Relaxed surfaces of La3Ni3Si7 (Amm2)

Miller indices refer to the conventional cell with roughly a = 4.2 Å, b = 4.1 Å, c = 26.2 Å. A slab's termination, or an adsorbate's site, needn't be the most stable one. Unless it was free, the lattice is the bulk crystal's, which may come from another functional.

A (115) slab (9 La, 9 Ni and 21 Si atoms), relaxed in RPBE with the first 13 atoms held:
39
Lattice="5.9636 0 0 1.3409 15.1605 0 0 0 22.5679" pbc="T T F"
Ni 2.862 1.832 10.416
Si 4.263 11.574 10.78
La 5.844 2.935 11.039
Si 4.323 5.821 10.956
Si 1.401 0.12 11.162
Si 4.383 0.131 11.167
La 1.281 12.434 11.266
Si 2.802 9.561 11.356
Si 5.784 9.573 11.363
La 1.341 6.714 11.461
Si 2.862 3.898 11.582
Ni 4.263 13.584 11.915
Ni 4.323 7.939 12.152
Si 1.242 12.951 8.187
Ni 5.812 3.096 8.286
La 2.77 4.364 8.396
Si 4.163 1.486 8.547
Si 1.297 7.175 8.454
Si 1.536 1.483 8.558
La 4.227 13.776 8.667
La 4.237 8.223 8.783
Si 2.66 11.038 8.772
Si 5.824 11.014 8.805
Si 5.723 5.368 8.89
Ni 7.19 15.033 9.223
Ni 1.287 9.338 9.558
Ni 5.931 0.31 13.125
Si 1.435 4.286 13.606
Si 1.326 10.166 13.567
La 2.962 1.52 13.684
La 4.297 10.969 13.818
Si 2.989 13.901 13.791
Si 5.587 13.897 13.762
Si 2.808 8.203 13.954
Si 5.861 8.187 13.959
Si 5.905 2.472 14.091
La 4.409 5.369 14.113
Ni 1.307 12.399 14.125
Ni 1.379 6.466 14.266

A (115) slab (9 La, 9 Ni and 21 Si atoms), relaxed in RPBE with the first 20 atoms held:
39
Lattice="5.9636 0 0 1.3409 15.1605 0 0 0 22.5679" pbc="T T F"
Si 1.242 12.951 6.937
Ni 5.812 3.096 7.036
La 2.77 4.364 7.146
Si 1.297 7.175 7.204
Si 1.536 1.483 7.308
Si 4.163 1.486 7.297
La 4.227 13.776 7.417
La 4.237 8.223 7.533
Si 2.66 11.038 7.522
Si 5.723 5.368 7.64
Si 5.824 11.014 7.555
Ni 7.19 15.033 7.973
Ni 1.287 9.338 8.308
Ni 2.862 1.832 9.166
Si 4.263 11.574 9.53
Si 4.323 5.821 9.706
La 5.844 2.935 9.789
Si 1.401 0.12 9.912
Si 4.383 0.131 9.917
La 1.281 12.434 10.016
Si 2.733 9.576 10.145
Si 5.817 9.593 10.134
La 1.321 6.706 10.206
Si 2.862 3.899 10.305
Ni 4.25 13.611 10.452
Ni 4.303 7.991 10.762
Ni 5.919 0.313 11.867
Si 1.431 4.307 12.348
Si 1.312 10.182 12.343
La 2.954 1.545 12.426
Si 3.009 13.92 12.408
Si 5.541 13.913 12.383
La 4.284 11.008 12.539
Si 2.873 8.217 12.662
Si 5.767 8.203 12.663
Si 5.905 2.488 12.84
La 4.399 5.368 12.842
Ni 1.294 12.455 12.818
Ni 1.365 6.52 12.956

A (115) slab (9 La, 9 Ni and 21 Si atoms), relaxed in RPBE with the first 20 atoms held:
39
Lattice="5.9636 0 0 1.3409 15.1605 0 0 0 22.5679" pbc="T T F"
Ni 1.379 6.466 7.052
Si 5.905 2.472 7.227
La 4.409 5.369 7.205
Ni 1.307 12.399 7.193
Si 2.808 8.203 7.364
Si 5.861 8.187 7.359
La 4.297 10.969 7.5
Si 2.989 13.901 7.527
La 2.962 1.52 7.634
Si 5.587 13.897 7.556
Si 1.435 4.286 7.712
Si 1.326 10.166 7.751
Ni 5.931 0.31 8.193
Ni 4.323 7.939 9.166
Ni 4.263 13.584 9.402
Si 2.862 3.898 9.736
La 1.341 6.714 9.857
Si 2.802 9.561 9.962
Si 5.784 9.573 9.955
La 1.281 12.434 10.052
Si 1.381 0.088 10.129
Si 4.452 0.086 10.113
La 5.861 2.911 10.267
Si 4.329 5.816 10.347
Ni 2.897 1.782 10.609
Si 4.262 11.564 10.575
Ni 1.288 9.324 11.763
Ni 7.207 15.061 12.103
Si 5.729 5.333 12.424
La 4.239 8.219 12.526
Si 5.857 11.014 12.536
Si 1.631 1.471 12.591
Si 4.112 1.48 12.606
Si 2.637 11.034 12.567
La 4.241 13.745 12.647
Ni 5.837 3 12.95
La 2.783 4.354 12.87
Si 1.3 7.15 12.867
Si 1.253 12.967 13.145

A (115) slab with N added as an adsorbate (9 La, 1 N, 9 Ni and 21 Si atoms), relaxed in RPBE with the first 20 atoms held:
40
Lattice="5.9636 0 0 1.3409 15.1605 0 0 0 22.5679" pbc="T T F"
Si 1.242 12.951 6.937
Ni 5.812 3.096 7.036
La 2.77 4.364 7.146
Si 1.297 7.175 7.204
Si 1.536 1.483 7.308
Si 4.163 1.486 7.297
La 4.227 13.776 7.417
La 4.237 8.223 7.533
Si 2.66 11.038 7.522
Si 5.723 5.368 7.64
Si 5.824 11.014 7.555
Ni 7.19 15.033 7.973
Ni 1.287 9.338 8.308
Ni 2.862 1.832 9.166
Si 4.263 11.574 9.53
Si 4.323 5.821 9.706
La 5.844 2.935 9.789
Si 1.401 0.12 9.912
Si 4.383 0.131 9.917
La 1.281 12.434 10.016
Si 2.733 9.579 10.148
Si 5.811 9.601 10.133
Si 2.818 3.926 10.239
La 1.307 6.703 10.178
Ni 4.261 13.612 10.449
Ni 4.302 8 10.807
Ni 5.937 0.243 11.872
Si 1.445 4.333 12.233
Si 1.31 10.242 12.327
Si 3.048 13.892 12.427
Si 5.51 13.902 12.415
La 3.004 1.603 12.471
La 4.29 10.977 12.539
Si 2.736 8.247 12.622
Si 5.884 8.224 12.641
Ni 1.297 12.494 12.822
Si 6.06 2.314 12.97
La 4.376 5.295 12.957
Ni 1.36 6.483 12.987
N 4.614 3.058 13.475

A (100) slab (9 La, 9 Ni and 21 Si atoms), relaxed in r2SCAN with the first 13 atoms held:
39
Lattice="4.1289 0 0 -2.0644 13.0875 0 0 0 26.1931" pbc="T T F"
Ni 2.064 1.259 12.041
Si 0 2.365 12.041
La 2.064 4.767 12.041
Si 0 7.197 12.041
Ni 2.064 8.21 12.041
Si 2.064 10.628 12.041
Si 0 11.996 12.041
La 0 0.004 14.152
Si 2.064 2.358 14.152
Ni 0 3.461 14.152
Si 0 5.743 14.152
Si 2.064 7.21 14.152
La 0 9.615 14.152
Si 2.065 10.641 7.685
Si 0 12.003 7.686
Ni 2.065 1.26 7.945
Si 0.001 2.361 7.896
La 2.064 4.762 7.893
Si -0.001 7.265 7.936
Ni 2.064 8.298 8.026
Si 2.063 2.386 9.945
Si 0 5.724 9.913
Si 2.064 7.184 9.943
La 0 9.656 9.911
La 2.064 13.071 9.896
Ni -0.001 3.48 9.997
Ni 2.064 1.21 16.228
Si 0 2.356 16.218
La 2.064 4.804 16.211
Ni 2.064 8.255 16.219
Si -0.001 7.231 16.263
Si 2.064 10.631 16.387
Si 0 11.975 16.387
Ni 0 3.523 18.179
Si 2.064 2.464 18.264
Si 2.065 7.138 18.311
La 0 0.211 18.371
Si 0 5.818 18.376
La 0 9.418 18.358

A (115) slab (12 La, 12 Ni and 28 Si atoms), relaxed in r2SCAN with the first 24 atoms held:
52
Lattice="5.9048 0 0 1.3129 15.0245 0 0 0 25.0818" pbc="T T F"
Si 4.2 11.472 10.76
Si 4.265 5.767 10.932
La 5.774 2.896 11.008
Si 1.378 0.115 11.134
Si 4.331 0.121 11.137
La 1.248 12.322 11.24
Si 2.756 9.469 11.325
Si 5.709 9.481 11.332
La 1.313 6.649 11.429
Si 2.822 3.85 11.546
Ni 4.2 13.46 11.881
Ni 4.265 7.873 12.119
Ni 5.839 0.353 12.962
Si 1.313 10.022 13.331
Si 1.378 4.317 13.503
La 2.887 1.446 13.579
Si 2.756 13.696 13.708
Si 5.709 13.689 13.705
La 4.265 10.872 13.811
Si 2.822 8.031 13.903
Si 5.774 8.019 13.897
La 4.331 5.199 14
Si 5.839 2.401 14.117
Ni 1.313 12.01 14.452
Si 1.209 12.814 8.159
Ni 5.762 2.952 8.373
La 2.728 4.301 8.417
Si 1.268 7.081 8.432
La 4.168 13.562 8.611
Si 4.082 1.427 8.747
Si 1.567 1.417 8.76
La 4.177 8.148 8.774
Si 2.558 10.916 8.765
Si 5.796 10.887 8.8
Si 5.668 5.272 8.881
Ni 7.106 14.87 9.237
Ni 1.257 9.218 9.559
Ni 2.841 1.816 10.633
Ni 1.366 6.452 14.646
Ni 4.282 13.942 15.616
Si 4.424 2.815 16.121
Si 4.31 8.635 16.122
La 0.034 0.059 16.217
Si 2.67 12.347 16.208
Si 5.888 12.343 16.218
La 1.348 9.452 16.35
Si 2.911 6.68 16.433
Si 5.775 6.695 16.439
Si 2.945 1.024 16.604
La 1.472 3.903 16.636
Ni 4.281 10.831 16.618
Ni 4.374 4.974 16.738

A (010) slab (15 La, 15 Ni and 35 Si atoms), relaxed in r2SCAN:
65
Lattice="4.2212 0 0 0 26.175 0 0 0 23.8977" pbc="T T F"
Si 0 10.776 7.834
La 0 16.623 7.757
Si 2.111 19.004 7.823
Si 0 20.33 7.783
La 0 26.119 7.763
Si 2.111 2.382 7.88
Si 0 5.844 7.93
La 2.111 8.345 7.853
Ni 2.111 11.867 7.936
Si 2.111 14.242 7.87
Ni 0 22.674 7.919
Si 2.111 23.738 7.878
Ni 2.111 4.785 8.025
Si 2.111 1.089 9.858
La 0 3.455 9.886
Si 2.111 5.947 9.88
Si 0 7.392 9.857
Ni 0 9.65 9.899
Si 2.111 10.727 9.895
La 0 13.123 9.869
Si 2.111 15.552 9.86
Ni 2.111 17.933 9.91
Si 0 18.93 9.856
La 2.111 21.386 9.886
Si 0 23.822 9.877
Ni 2.111 24.948 9.883
Si 2.111 2.438 11.949
Ni 2.111 4.916 11.949
Si 0 5.919 11.949
La 2.111 8.341 11.949
Si 0 10.735 11.949
Ni 2.111 11.863 11.949
Si 2.111 14.206 11.949
La 0 16.6 11.949
Si 2.111 18.99 11.949
Si 0 20.444 11.949
Ni 0 22.725 11.949
Si 2.111 23.825 11.949
La 0 26.151 11.949
Si 2.111 1.089 14.04
La 0 3.455 14.012
Si 2.111 5.947 14.017
Si 0 7.392 14.04
Ni 0 9.65 13.998
Si 2.111 10.727 14.003
La 0 13.123 14.029
Si 2.111 15.552 14.038
Ni 2.111 17.933 13.988
Si 0 18.93 14.042
La 2.111 21.386 14.012
Si 0 23.822 14.021
Ni 2.111 24.948 14.015
Ni 2.111 4.785 15.873
Si 2.111 2.382 16.018
Si 0 5.844 15.968
La 2.111 8.345 16.045
Ni 2.111 11.867 15.962
Si 2.111 14.242 16.028
Ni 0 22.674 15.979
Si 2.111 23.738 16.019
Si 0 10.776 16.063
La 0 16.623 16.141
Si 2.111 19.004 16.075
Si 0 20.33 16.114
La 0 26.119 16.135

A (102) slab (18 La, 18 Ni and 42 Si atoms), relaxed in r2SCAN with the first 28 atoms held:
78
Lattice="8.2577 0 0 -2.0644 13.7514 0 0 0 27.6923" pbc="T T F"
La 2.064 3.889 11.837
La 6.193 3.889 11.837
La 0 9.151 12.358
La 4.129 9.151 12.358
Si 0 1.603 12.575
Si 4.129 1.603 12.575
Ni 2.064 0.551 12.914
Ni 6.193 0.551 12.914
Si 2.064 6.862 13.096
Si 6.193 6.862 13.096
Si 0 5.465 13.547
Si 4.129 5.465 13.547
Si 0 12.064 13.636
Si 4.129 12.064 13.636
Si 2.064 10.762 14.056
Si 6.193 10.762 14.056
Ni 0 3.294 14.247
Ni 4.129 3.294 14.247
Si 2.064 2.244 14.586
Si 6.193 2.244 14.586
Ni 2.064 8.462 14.798
Ni 6.193 8.462 14.798
Si 0 7.497 15.109
Si 4.129 7.497 15.109
La 0 0.004 15.308
La 4.129 0.004 15.308
La 2.064 5.184 15.855
La 6.193 5.184 15.855
La 2.066 2.534 8.013
La -0.009 7.73 8.462
La 4.136 7.722 8.465
Si -0.014 0.357 8.747
Si 4.144 0.359 8.749
Ni 0 13.03 9.04
Si 2.06 5.505 9.113
Si 6.196 5.521 9.122
Ni 4.129 12.997 9.061
Si -0.054 4.205 9.443
Si 4.182 4.21 9.442
Si 0 10.705 9.377
Si 4.129 10.683 9.378
Si 2.062 9.44 9.993
Si 6.195 9.44 9.981
Ni 0.006 2.086 10.272
Ni 4.124 2.09 10.272
Si 6.192 1.013 10.519
Si 2.066 0.958 10.613
Ni 2.063 7.177 10.775
Ni 6.195 7.183 10.786
Si 0 6.195 11.072
Si 4.13 6.197 11.076
La 2.077 12.405 11.287
La 6.181 12.406 11.283
La 0.007 10.48 16.369
La 4.122 10.489 16.368
Si 0.019 2.857 16.533
Si 4.111 2.854 16.533
Ni 2.062 1.782 16.924
Ni 6.196 1.827 16.955
Si 2.067 8.106 17.129
Si 6.188 8.117 17.074
Si 0.112 6.696 17.672
Si 4.016 6.691 17.677
Si -0.001 13.356 17.727
Si 4.129 13.373 17.733
Ni -0.018 4.506 18.142
Ni 4.146 4.502 18.143
Si 2.064 12.115 18.275
Si 6.194 12.085 18.282
Si 2.061 3.602 18.538
Si 6.195 3.575 18.631
Ni 6.194 9.749 18.579
Ni 2.064 9.804 18.567
Si 0.019 8.767 18.955
Si 4.111 8.766 18.952
La 0.009 1.442 19.216
La 4.119 1.449 19.217
La 6.194 6.546 19.643

A (113) slab (24 La, 24 Ni and 56 Si atoms), relaxed in r2SCAN with the first 38 atoms held:
104
Lattice="5.9048 0 0 2.7564 27.6323 0 0 0 26.8282" pbc="T T F"
La 2.887 0.942 11.527
La 7.218 14.758 11.527
Ni 1.378 6.039 11.693
Ni 5.709 19.855 11.693
Si 5.839 1.98 11.878
Si 4.265 15.796 11.878
Si 2.822 12.049 12.169
Si 5.774 12.056 12.171
Si 4.2 25.872 12.171
Si 7.152 25.865 12.169
Si 4.331 8.376 12.484
Si 2.756 22.192 12.484
La 1.378 9.301 12.797
La 5.709 23.117 12.797
Ni 4.331 10.538 13.215
Ni 2.756 24.354 13.215
Si 2.887 6.514 13.412
Si 5.839 6.526 13.416
Si 4.265 20.342 13.416
Si 7.218 20.33 13.412
Si 4.396 2.803 13.715
Si 2.822 16.619 13.715
Ni 1.378 12.623 13.921
Ni 5.709 26.439 13.921
La 1.444 3.762 14.039
La 5.774 17.578 14.039
La 4.331 13.812 14.323
La 2.756 27.629 14.323
Ni 4.396 5.093 14.489
Ni 2.822 18.909 14.489
Si 2.952 1.034 14.674
Si 7.283 14.85 14.674
Si 2.887 11.11 14.967
Si 5.839 11.103 14.965
Si 4.265 24.919 14.965
Si 7.218 24.926 14.967
Si 1.444 7.43 15.28
Si 5.774 21.247 15.28
Si 2.562 8.135 8.098
Si 5.978 8.142 8.121
Si 4.274 4.512 8.224
Si 2.704 18.362 8.153
La 1.267 5.4 8.34
La 5.589 19.473 8.421
La 5.746 1.792 8.723
La 4.173 15.662 8.696
Ni 2.87 0.448 8.924
Ni 4.27 6.826 8.937
Ni 7.2 14.339 8.92
Si 2.81 2.797 9.022
Si 7.112 16.68 8.986
Ni 2.696 20.373 9.248
Si 1.332 9.517 9.559
Si 3.025 12.947 9.567
Si 5.502 12.959 9.552
Si 5.639 23.084 9.609
Si 3.936 26.706 9.587
Si 7.348 26.701 9.606
La 4.283 10.114 9.969
La 2.7 23.854 9.99
Ni 5.65 25.283 10.341
Ni 1.325 11.589 10.361
Si 7.015 21.319 10.52
Si 2.761 7.445 10.574
Si 5.804 7.419 10.611
Si 4.29 21.289 10.568
Si 1.365 3.718 10.913
Si 5.679 17.557 10.88
La 4.299 4.664 11.276
La 2.726 18.529 11.26
Ni 4.28 13.631 11.37
Ni 8.615 27.447 11.37
La 4.386 8.366 15.509
La 2.815 22.192 15.518
Ni 1.432 9.567 15.8
Ni 5.761 23.379 15.796
Si 4.277 19.444 16.223
Si 7.308 19.439 16.231
Si 3.072 5.602 16.31
Si 5.761 5.609 16.292
Si 1.535 1.818 16.556
Si 5.858 15.655 16.584
Ni 1.47 4.098 16.77
Ni 4.414 11.649 16.793
La 2.915 16.587 16.837
Ni 2.83 25.467 16.825
La 4.492 2.872 16.943
La 1.484 12.917 17.183
La 5.808 26.812 17.168
Ni 5.811 18.027 17.273
Si 0.069 0.118 17.388
Si 4.429 13.904 17.378
Si 2.737 10.182 17.568
Si 6.07 10.178 17.579
Si 4.539 24.087 17.564
Si 7.02 24.082 17.553
Si 4.42 6.558 18.143
La 1.46 7.361 18.229
Ni 4.397 8.838 18.25
Si 2.848 20.633 18.253
La 5.799 21.29 18.315
Ni 2.827 22.852 18.257
Si 4.102 18.666 18.717
Si 7.521 18.658 18.708

A (011) slab (18 La, 18 Ni and 42 Si atoms), relaxed in r2SCAN with the first 28 atoms held:
78
Lattice="8.4425 0 0 0 13.2493 0 0 0 27.8753" pbc="T T F"
La 2.111 8.219 11.898
La 6.332 8.219 11.898
Si 0 10.599 12.274
Si 4.221 10.599 12.274
Ni 2.111 11.684 12.445
Ni 6.332 11.684 12.445
Si 2.111 0.757 12.811
Si 6.332 0.757 12.811
La 0 3.108 13.182
La 4.221 3.108 13.182
Si 2.111 5.497 13.559
Si 6.332 5.497 13.559
Si 0 6.933 13.786
Si 4.221 6.933 13.786
Ni 0 9.188 14.141
Ni 4.221 9.188 14.141
Si 2.111 10.27 14.312
Si 6.332 10.27 14.312
La 0 12.602 14.68
La 4.221 12.602 14.68
Si 2.111 1.787 15.064
Si 6.332 1.787 15.064
Ni 2.111 4.174 15.44
Ni 6.332 4.174 15.44
Si 0 5.163 15.596
Si 4.221 5.163 15.596
La 2.111 7.576 15.977
La 6.332 7.576 15.977
La 6.332 8.945 7.966
Si 4.224 11.26 8.327
Si 8.44 11.26 8.327
Ni 6.332 12.343 8.503
Ni 2.111 12.373 8.516
Si 6.332 1.444 8.8
Si 2.111 1.47 8.807
La 0.006 3.801 9.063
La 4.215 3.801 9.063
Si 2.111 6.172 9.486
Si 6.332 6.192 9.466
Si 0.064 7.52 9.625
Si 4.158 7.52 9.625
Ni 4.224 9.767 10.075
Ni 8.44 9.767 10.075
Si 2.111 10.838 10.172
Si 6.332 10.901 10.263
La 0.011 0.026 10.609
La 4.211 0.026 10.609
Si 6.332 2.448 10.954
Si 2.111 2.451 10.962
Ni 6.332 4.805 11.349
Ni 2.111 4.797 11.369
Si 0.002 5.79 11.473
Si 4.219 5.79 11.473
Si 4.244 9.973 16.333
Si 8.419 9.973 16.333
Ni 6.332 11.071 16.516
Ni 2.111 11.03 16.554
Si 2.111 0.088 16.924
Si 6.332 0.091 16.927
La 4.231 2.443 17.255
La 8.432 2.443 17.255
Si 2.111 4.887 17.608
Si 6.332 4.917 17.672
Si 4.33 6.361 17.981
Si 8.334 6.361 17.981
Ni 0.01 8.603 18.157
Ni 4.211 8.603 18.157
Si 6.332 9.575 18.375
Si 2.111 9.6 18.452
La 4.227 11.903 18.807
La 8.436 11.903 18.807
Si 2.111 1.086 19.072
Si 6.332 1.062 19.071
Ni 6.332 3.428 19.294
Ni 2.111 3.464 19.274
Si 0.001 4.512 19.544
Si 4.221 4.512 19.544
La 2.111 6.826 19.903

A (111) slab (12 La, 12 Ni and 28 Si atoms), relaxed in r2SCAN with the first 22 atoms held:
52
Lattice="5.9048 0 0 1.4435 13.1705 0 0 0 26.8309" pbc="T T F"
Si 1.509 2.279 11.294
La 4.461 3.285 11.407
Ni 1.509 4.681 11.565
Si 4.461 7.133 11.841
La 1.509 8.103 11.95
Ni 4.461 9.401 12.097
Ni 1.509 11.588 12.343
La 4.461 12.836 12.484
Si 5.97 0.754 12.607
Si 3.018 5.51 13.143
Si 5.97 5.523 13.145
Si 3.018 10.331 13.687
Si 5.97 10.324 13.686
Si 4.527 1.948 14.227
La 1.574 2.954 14.34
Ni 4.527 4.35 14.498
Si 1.574 6.802 14.774
La 4.527 7.772 14.884
Ni 1.574 9.07 15.03
Ni 4.527 11.258 15.277
La 1.574 12.505 15.417
Si 3.083 0.423 15.54
Si 3.19 10.792 8.213
Si 5.621 10.781 8.199
Si 4.362 2.573 8.369
La 1.4 3.715 8.431
Si 1.449 7.321 8.851
La 4.413 8.089 8.999
Ni 4.418 4.728 9.069
Ni 1.459 9.615 9.13
La 7.319 13.123 9.41
Si 2.913 1.186 9.646
Ni 4.408 12.109 9.584
Si 5.998 5.842 10.22
Si 2.835 5.853 10.175
Si 2.969 10.632 10.735
Si 5.902 10.637 10.731
Si 3.086 5.209 16.101
Si 6.018 5.208 16.094
Si 2.992 10.034 16.535
Si 6.129 10.029 16.579
Si 1.682 1.566 17.253
La 4.635 2.521 17.29
Ni 1.624 4.004 17.417
Ni 4.537 8.924 17.679
La 1.612 7.472 17.798
Si 4.562 6.725 17.87
Ni 1.67 11.037 18.037
La 4.644 12.03 18.352
Si 0.284 0.053 18.458
Si 3.33 4.896 18.696
Si 5.825 4.916 18.698

A (110) slab (21 La, 21 Ni and 49 Si atoms), relaxed in r2SCAN:
91
Lattice="5.9048 0 0 0 26.175 0 0 0 24.495" pbc="T T F"
La 5.843 16.7 7.746
Si 5.89 20.499 7.713
Si 2.896 15.593 7.839
La 5.848 25.995 7.777
Si 2.864 0.923 7.856
La 2.958 21.435 7.875
Ni 0.047 22.715 8.031
Ni 2.944 24.865 8.057
Si 3.234 5.77 8.158
Si 5.729 5.752 8.163
Si 0.308 10.711 8.236
Si 2.732 10.696 8.233
Ni 2.961 17.82 8.223
Si 1.365 19.095 9.123
Si 1.471 2.335 9.218
La 4.416 3.257 9.246
Si 4.49 7.471 9.18
La 4.423 13.119 9.206
Si 4.549 19.087 9.18
Ni 4.484 9.693 9.304
Si 1.458 14.388 9.283
Si 4.463 23.765 9.343
Ni 1.524 4.754 9.36
La 1.537 8.139 9.367
Si 1.494 23.777 9.369
Ni 1.518 12.149 9.489
Si 0.084 1.004 10.735
Si 0.039 15.701 10.743
Ni 0.058 18.066 10.729
Si 2.993 20.448 10.706
Si 0.027 5.817 10.765
Si 3.077 5.812 10.762
Si 0.097 10.791 10.797
Si 2.998 10.797 10.792
La 2.999 16.721 10.765
La 0.057 21.389 10.823
Ni 3.017 22.697 10.777
Ni 0.057 24.896 10.773
La 3 26.131 10.82
Si 4.527 2.409 12.247
La 1.574 3.371 12.247
Ni 4.527 4.81 12.247
Si 1.574 7.271 12.247
La 4.527 8.328 12.247
Ni 1.574 9.635 12.247
Ni 4.527 11.902 12.247
La 1.574 13.225 12.247
Si 4.527 14.268 12.247
Si 1.574 19.021 12.247
Si 4.527 19.033 12.247
Si 1.574 23.778 12.247
Si 4.527 23.789 12.247
Si 0.071 5.812 13.733
Si 3.122 5.817 13.73
Si 0.151 10.797 13.703
Si 3.051 10.791 13.698
La 0.15 16.721 13.73
La 3.091 21.389 13.672
Ni 0.131 22.697 13.718
Ni 3.091 24.896 13.722
La 0.149 26.131 13.675
Si 3.064 1.004 13.76
Si 3.109 15.701 13.752
Ni 3.091 18.066 13.766
Si 0.155 20.448 13.789
Ni 1.63 12.149 15.006
Ni 1.624 4.754 15.135
La 1.612 8.139 15.128
Si 1.654 23.777 15.126
La 4.637 3.257 15.249
Ni 4.569 9.693 15.191
Si 1.691 14.388 15.212
Si 4.59 23.765 15.152
Si 1.677 2.335 15.277
Si 4.563 7.471 15.315
La 4.63 13.119 15.289
Si 4.504 19.087 15.315
Si 1.783 19.095 15.372
Si 3.324 5.752 16.332
Si 5.819 5.77 16.337
Si 0.417 10.696 16.262
Si 2.84 10.711 16.259
Ni 0.187 17.82 16.272
Ni 0.204 24.865 16.437
Ni 3.101 22.715 16.464
Si 0.284 0.923 16.639
La 0.191 21.435 16.62
Si 0.252 15.593 16.656
La 3.21 16.7 16.749
La 3.205 25.995 16.718
Si 3.163 20.499 16.782

A (108) slab (12 La, 12 Ni and 28 Si atoms), relaxed in r2SCAN with the first 26 atoms held:
52
Lattice="4.1289 0 0 -2.0644 21.3632 0 0 0 24.7512" pbc="T T F"
Si 0 3.117 10.406
Si 2.064 11.09 10.456
Si 0 19.026 10.552
Ni 0 5.456 10.833
La 0 0.002 10.979
Ni 2.064 13.371 10.958
La 2.064 7.925 11.094
La 0 15.9 11.14
Ni 2.064 2.44 11.28
Si 0 10.191 11.615
Si 2.064 18.188 11.633
Si 2.064 4.781 11.705
Si 0 12.75 11.759
Si 0 6.453 12.992
Si 2.064 14.426 13.042
Si 2.064 0.999 13.138
Ni 0 8.793 13.419
Ni 2.064 16.707 13.544
La 0 3.339 13.565
La 2.064 11.261 13.68
La 0 19.236 13.726
Ni 2.064 5.776 13.866
Si 0 0.161 14.219
Si 0 13.527 14.201
Si 2.064 8.117 14.291
Si 0 16.086 14.345
Si 2.064 7.759 7.883
Si 0 15.645 8.005
Si 2.064 21.189 7.961
La 2.064 18.033 8.338
Ni 0 2.108 8.38
La 2.064 4.577 8.54
Ni 2.064 9.94 8.545
La 0 12.528 8.576
Ni 0 20.449 8.756
Si 2.064 1.411 8.925
Si 0 6.825 8.994
Si 0 9.307 9.049
Si 2.064 14.82 9.046
Si 2.064 4.315 15.707
Si 2.064 17.752 15.676
Si 0 9.818 15.758
Ni 2.064 20.008 15.95
Ni 0 12.125 15.951
La 0 6.703 16.125
La 2.064 14.645 16.235
Ni 2.064 9.145 16.305
La 2.064 1.145 16.393
Si 0 3.506 16.743
Si 2.064 11.423 16.731
Si 0 19.321 16.816
Si 0 16.961 16.923

A (120) slab (18 La, 18 Ni and 42 Si atoms), relaxed in r2SCAN with the first 39 atoms held:
78
Lattice="9.398 0 0 -4.699 13.0875 0 0 0 27.6944" pbc="T T F"
Ni 4.617 1.259 11.529
Si -0.082 2.365 11.529
La 4.617 4.767 11.529
Si -0.082 7.197 11.529
Ni 4.617 8.21 11.529
Si 4.617 10.628 11.529
Si -0.082 11.996 11.529
La 7.42 0.004 12.456
Si 2.721 2.358 12.456
Ni 7.42 3.461 12.456
Si -1.978 5.743 12.456
Si 2.721 7.21 12.456
La -1.978 9.615 12.456
Ni 0.825 1.259 13.384
Si 5.524 2.365 13.384
La 0.825 4.767 13.384
Si 5.524 7.197 13.384
Ni 0.825 8.21 13.384
Si 0.825 10.628 13.384
Si -3.874 11.996 13.384
La 3.628 0.004 14.311
Si 8.327 2.358 14.311
Ni 3.628 3.461 14.311
Si 3.628 5.743 14.311
Si -1.071 7.21 14.311
La 3.628 9.615 14.311
Ni 6.431 1.259 15.238
Si 1.732 2.365 15.238
La 6.431 4.767 15.238
Si 1.732 7.197 15.238
Ni 6.431 8.21 15.238
Si -2.967 10.628 15.238
Si 1.732 11.996 15.238
La 9.234 0.004 16.165
Si 4.535 2.358 16.165
Ni -0.164 3.461 16.165
Si -0.164 5.743 16.165
Si 4.535 7.21 16.165
La -0.164 9.615 16.165
Si 7.489 2.462 8.277
Si 5.432 5.849 8.734
La 5.616 0.077 8.801
La 5.62 9.538 8.828
Ni 5.632 3.587 8.886
Si 0.438 2.482 9.064
Si -0.992 10.725 9.648
Si 3.788 2.453 9.694
La -1.073 5.086 9.671
Si 3.72 7.183 9.653
Si 3.677 11.831 9.706
Ni 8.332 1.002 9.818
Ni -1.224 8.481 10.085
La 1.81 0.056 10.542
Ni 1.803 3.511 10.543
Si 1.87 5.827 10.531
La 1.789 9.499 10.525
Si 6.53 2.375 10.636
Si 6.387 7.185 10.582
Ni 2.661 1.218 16.999
Si 7.48 2.314 17.085
La 2.671 4.754 17.123
Si -2.101 7.171 17.076
Ni 2.676 8.224 17.092
Si 2.568 10.651 17.135
Si -2.034 11.994 17.104
Ni 5.672 3.398 17.747
Si 0.882 2.363 17.947
Si 0.67 7.247 17.959
La 5.352 0.123 18.146
La 5.388 9.807 18.147
Si 5.487 5.531 18.156
Ni 8.486 1.116 18.653
Si 3.945 7.204 18.742
Ni -1.215 8.379 18.7
Si -1.1 10.695 18.809
La -1.065 4.78 18.862
Si 3.32 12.022 18.867
Si 6.39 7.246 19.499

A (106) slab (12 La, 12 Ni and 28 Si atoms), relaxed in r2SCAN with the first 18 atoms held:
52
Lattice="4.1289 0 0 -2.0644 18.2114 0 0 0 27.7883" pbc="T T F"
Ni 2.064 13.239 12.101
Si 0 9.998 12.3
Si 2.064 0.683 12.502
La 0 15.716 12.641
Si 0 12.51 12.806
Si 0 6.102 13.132
La 0 2.938 13.257
Si 2.064 17.911 13.454
Ni 2.064 5.308 13.901
Ni 0 8.358 13.887
Si 2.064 13.987 14.314
La 2.064 10.764 14.496
Si 2.064 7.565 14.654
Ni 2.064 16.174 15.135
Si 0 12.933 15.334
Si 2.064 3.618 15.536
La 2.064 0.44 15.674
Si 0 15.446 15.84
Ni -0.001 2.591 8.1
Si 2.063 8.219 8.302
La 2.065 5.042 8.457
Si 2.064 1.948 8.63
Si -0.001 7.107 9.24
Ni 2.065 10.25 9.297
Si 0 15.802 9.473
La 0 12.716 9.614
Si 0 9.521 9.687
La 2.064 18.175 10.082
Si 0 3.258 10.188
Si 2.065 14.911 10.442
Ni 2.064 2.401 10.937
Ni 0 5.488 10.854
Si 2.064 11.085 11.364
La 2.064 7.846 11.525
Si 2.064 4.655 11.614
Si 0.001 9.002 16.167
La 0 5.872 16.273
Si 0 2.677 16.537
Ni 0.001 11.256 16.854
Ni 2.065 8.196 16.963
Si 2.064 16.929 17.369
Si 2.066 10.438 17.599
La 2.064 13.756 17.608
Ni 0 0.909 18
Si 0 16.008 18.494
Si 2.065 6.504 18.568
Si 2.065 0.125 18.748
La 2.064 3.291 18.811
Si -0.001 11.798 19.136
La 0 8.745 19.302
Si 0.001 5.551 19.45
Ni 2.063 11.214 19.667
